Relaxed structures: Fm-3m KCl(100) on Pnma YCuS2(100)

6 cells of KCl(100) on 5 of YCuS2(100), with [001] along [001]; the film is strained by +5.0% and −0.2% in the plane and −0.4% along its normal. The learned potential PET-MAD placed the film on the substrate, for up to three pairs of terminations. DFT then relaxed up to 6 Å on each side of the interface, with the rest of the substrate held and the rest of the film rigid, and the same atoms of each slab alone.

The interface (36 Cl, 30 Cu, 36 K, 60 S and 30 Y atoms), relaxed in r2SCAN+rVV10:
192
Lattice="0 6.2292 0 -19.6504 0 0 0 0 50.4" pbc="T T F"
S -16.7 4.713 6.588
S -12.77 4.713 6.588
S -8.839 4.713 6.588
S -4.909 4.713 6.588
S -0.979 4.713 6.588
Y -18.665 6.043 7.644
Y -14.735 6.043 7.644
Y -10.805 6.043 7.644
Y -6.875 6.043 7.644
Y -2.945 6.043 7.644
Cu -16.69 3.857 8.693
Cu -12.76 3.857 8.693
Cu -8.83 3.857 8.693
Cu -4.9 3.857 8.693
Cu -0.97 3.857 8.693
S -16.703 1.51 8.796
S -12.773 1.51 8.796
S -8.843 1.51 8.796
S -4.913 1.51 8.796
S -0.983 1.51 8.796
Cu -18.667 2.311 9.92
Cu -14.737 2.311 9.92
Cu -10.807 2.311 9.92
Cu -6.877 2.311 9.92
Cu -2.947 2.311 9.92
S -18.666 4.642 9.905
S -14.735 4.642 9.905
S -10.805 4.642 9.905
S -6.875 4.642 9.905
S -2.945 4.642 9.905
Y -16.702 6.207 11.129
Y -12.772 6.207 11.129
Y -8.842 6.207 11.129
Y -4.912 6.207 11.129
Y -0.982 6.207 11.129
S -18.668 1.491 12.061
S -14.738 1.491 12.061
S -10.808 1.491 12.061
S -6.878 1.491 12.061
S -2.948 1.491 12.061
S -16.703 4.606 13.292
S -12.773 4.606 13.292
S -8.843 4.606 13.292
S -4.913 4.606 13.292
S -0.983 4.606 13.292
Y -18.668 3.086 14.233
Y -14.738 3.086 14.233
Y -10.808 3.086 14.233
Y -6.878 3.086 14.233
Y -2.948 3.086 14.233
Cu -16.703 5.463 15.408
Cu -12.773 5.463 15.408
Cu -8.843 5.463 15.408
Cu -4.913 5.463 15.408
Cu -0.983 5.463 15.408
S -16.703 1.57 15.512
S -12.773 1.57 15.512
S -8.843 1.57 15.512
S -4.913 1.57 15.512
S -0.983 1.57 15.512
S -18.668 4.659 16.54
S -14.738 4.659 16.54
S -10.808 4.659 16.54
S -6.878 4.659 16.54
S -2.948 4.659 16.54
Cu -18.668 0.766 16.644
Cu -14.738 0.766 16.644
Cu -10.808 0.766 16.644
Cu -6.878 0.766 16.644
Cu -2.948 0.766 16.644
Y -16.703 3.143 17.819
Y -12.773 3.143 17.819
Y -8.843 3.143 17.819
Y -4.913 3.143 17.819
Y -0.983 3.143 17.819
S -18.668 1.623 18.76
S -14.738 1.623 18.76
S -10.808 1.623 18.76
S -6.878 1.623 18.76
S -2.948 1.623 18.76
S -16.703 4.738 19.991
S -12.773 4.738 19.991
S -8.843 4.738 19.991
S -4.913 4.738 19.991
S -0.983 4.738 19.991
Y -18.652 0.025 20.924
Y -14.76 0.026 20.94
Y -10.81 0.02 20.893
Y -6.856 0.025 20.936
Y -2.962 0.023 20.924
S -12.781 1.626 22.09
S -8.833 1.629 22.082
S -0.989 1.629 22.072
Cu -16.698 3.89 22.121
Cu -4.913 3.885 22.119
Cu -12.796 3.962 22.141
Cu -8.824 3.965 22.141
Cu -0.985 3.96 22.14
S -16.711 1.547 22.213
S -4.906 1.542 22.221
Cu -10.808 2.417 23.237
Cu -18.68 2.393 23.291
Cu -14.768 2.384 23.32
Cu -6.856 2.384 23.316
Cu -2.944 2.385 23.308
S -18.662 4.723 23.272
S -14.741 4.724 23.296
S -10.808 4.743 23.264
S -6.874 4.722 23.294
S -2.958 4.717 23.278
Y -12.764 0.219 24.33
Y -8.853 0.217 24.313
Y -0.982 0.183 24.269
Y -16.728 0.084 24.646
Y -4.896 0.076 24.645
S -14.702 1.541 25.437
S -6.917 1.541 25.435
S -18.762 1.574 25.41
S -10.8 1.593 25.353
S -2.869 1.56 25.431
Cl -16.909 5.515 27.234
Cl -4.776 5.548 27.284
K -4.708 2.608 27.91
K -17.177 2.615 27.976
K -1.187 0.165 28.147
K -10.933 2.788 28.288
Cl -10.918 5.856 28.343
K -13.998 6.07 28.329
K -7.824 6.086 28.313
Cl -0.984 3.282 28.359
Cl -7.778 2.992 28.525
Cl -14.073 2.973 28.557
Cl -4.374 2.797 31.222
Cl -17.482 2.799 31.271
K -1.099 2.973 31.333
Cl -1.124 6.098 31.314
Cl -10.928 2.821 31.447
K -17.474 5.915 31.38
K -10.934 5.938 31.386
K -4.394 5.915 31.376
Cl -14.295 5.998 31.42
Cl -7.572 6.003 31.41
K -14.177 2.879 31.471
K -7.69 2.883 31.455
K -17.485 2.863 34.487
Cl -14.21 2.863 34.487
K -10.935 2.863 34.487
Cl -7.66 2.863 34.487
K -4.384 2.863 34.487
Cl -1.109 2.863 34.487
Cl -17.485 5.977 34.487
K -14.21 5.977 34.487
Cl -10.935 5.977 34.487
K -7.66 5.977 34.487
Cl -4.384 5.977 34.487
K -1.109 5.977 34.487
Cl -17.485 2.863 37.596
K -14.21 2.863 37.596
Cl -10.935 2.863 37.596
K -7.66 2.863 37.596
Cl -4.384 2.863 37.596
K -1.109 2.863 37.596
K -17.485 5.977 37.596
Cl -14.21 5.977 37.596
K -10.935 5.977 37.596
Cl -7.66 5.977 37.596
K -4.384 5.977 37.596
Cl -1.109 5.977 37.596
K -17.472 2.871 40.71
Cl -14.217 2.862 40.707
K -10.921 2.871 40.71
Cl -7.667 2.862 40.707
K -4.371 2.871 40.71
Cl -1.117 2.862 40.707
Cl -17.492 5.977 40.707
K -14.197 5.986 40.71
Cl -10.942 5.977 40.707
K -7.646 5.986 40.71
Cl -4.392 5.977 40.707
K -1.096 5.986 40.71
Cl -17.483 2.861 43.815
K -14.207 2.863 43.794
Cl -10.933 2.861 43.815
K -7.657 2.863 43.794
Cl -4.383 2.861 43.815
K -1.106 2.863 43.794
K -17.482 5.978 43.794
Cl -14.208 5.976 43.815
K -10.932 5.978 43.794
Cl -7.658 5.976 43.815
K -4.381 5.978 43.794
Cl -1.108 5.976 43.815

The strained slab of Fm-3m KCl(100) alone (36 Cl and 36 K atoms), relaxed in r2SCAN+rVV10:
72
Lattice="0 6.2292 0 -19.6504 0 0 0 0 28.8" pbc="T T F"
Cl -14.219 2.865 6.633
Cl -7.671 2.864 6.63
Cl -1.115 2.869 6.634
Cl -17.497 5.984 6.633
Cl -10.943 5.977 6.631
Cl -4.389 5.983 6.624
K -17.49 2.863 6.659
K -10.942 2.863 6.666
K -4.387 2.865 6.654
K -14.215 5.981 6.658
K -7.666 5.978 6.657
K -1.123 5.989 6.662
Cl -17.489 2.87 9.739
K -14.21 2.87 9.732
Cl -10.941 2.868 9.739
K -7.669 2.862 9.728
Cl -4.391 2.861 9.729
K -1.109 2.862 9.735
K -17.479 5.985 9.732
Cl -14.208 5.982 9.736
K -10.932 5.982 9.732
Cl -7.665 5.979 9.734
K -4.389 5.977 9.72
Cl -1.117 5.98 9.739
K -17.488 2.869 12.848
Cl -14.213 2.869 12.848
K -10.938 2.869 12.848
Cl -7.663 2.869 12.848
K -4.388 2.869 12.848
Cl -1.113 2.869 12.848
Cl -17.488 5.983 12.848
K -14.213 5.983 12.848
Cl -10.938 5.983 12.848
K -7.663 5.983 12.848
Cl -4.388 5.983 12.848
K -1.113 5.983 12.848
Cl -17.488 2.869 15.956
K -14.213 2.869 15.956
Cl -10.938 2.869 15.956
K -7.663 2.869 15.956
Cl -4.388 2.869 15.956
K -1.113 2.869 15.956
K -17.488 5.983 15.956
Cl -14.213 5.983 15.956
K -10.938 5.983 15.956
Cl -7.663 5.983 15.956
K -4.388 5.983 15.956
Cl -1.113 5.983 15.956
K -17.475 2.877 19.07
Cl -14.22 2.868 19.067
K -10.925 2.877 19.07
Cl -7.67 2.868 19.067
K -4.375 2.877 19.07
Cl -1.12 2.868 19.067
Cl -17.495 5.983 19.067
K -14.2 5.992 19.07
Cl -10.945 5.983 19.067
K -7.65 5.992 19.07
Cl -4.395 5.983 19.067
K -1.099 5.992 19.07
Cl -17.486 2.867 22.176
K -14.21 2.869 22.155
Cl -10.936 2.867 22.176
K -7.66 2.869 22.155
Cl -4.386 2.867 22.176
K -1.11 2.869 22.155
K -17.485 5.984 22.155
Cl -14.211 5.982 22.176
K -10.935 5.984 22.155
Cl -7.661 5.982 22.176
K -4.385 5.984 22.155
Cl -1.111 5.982 22.176
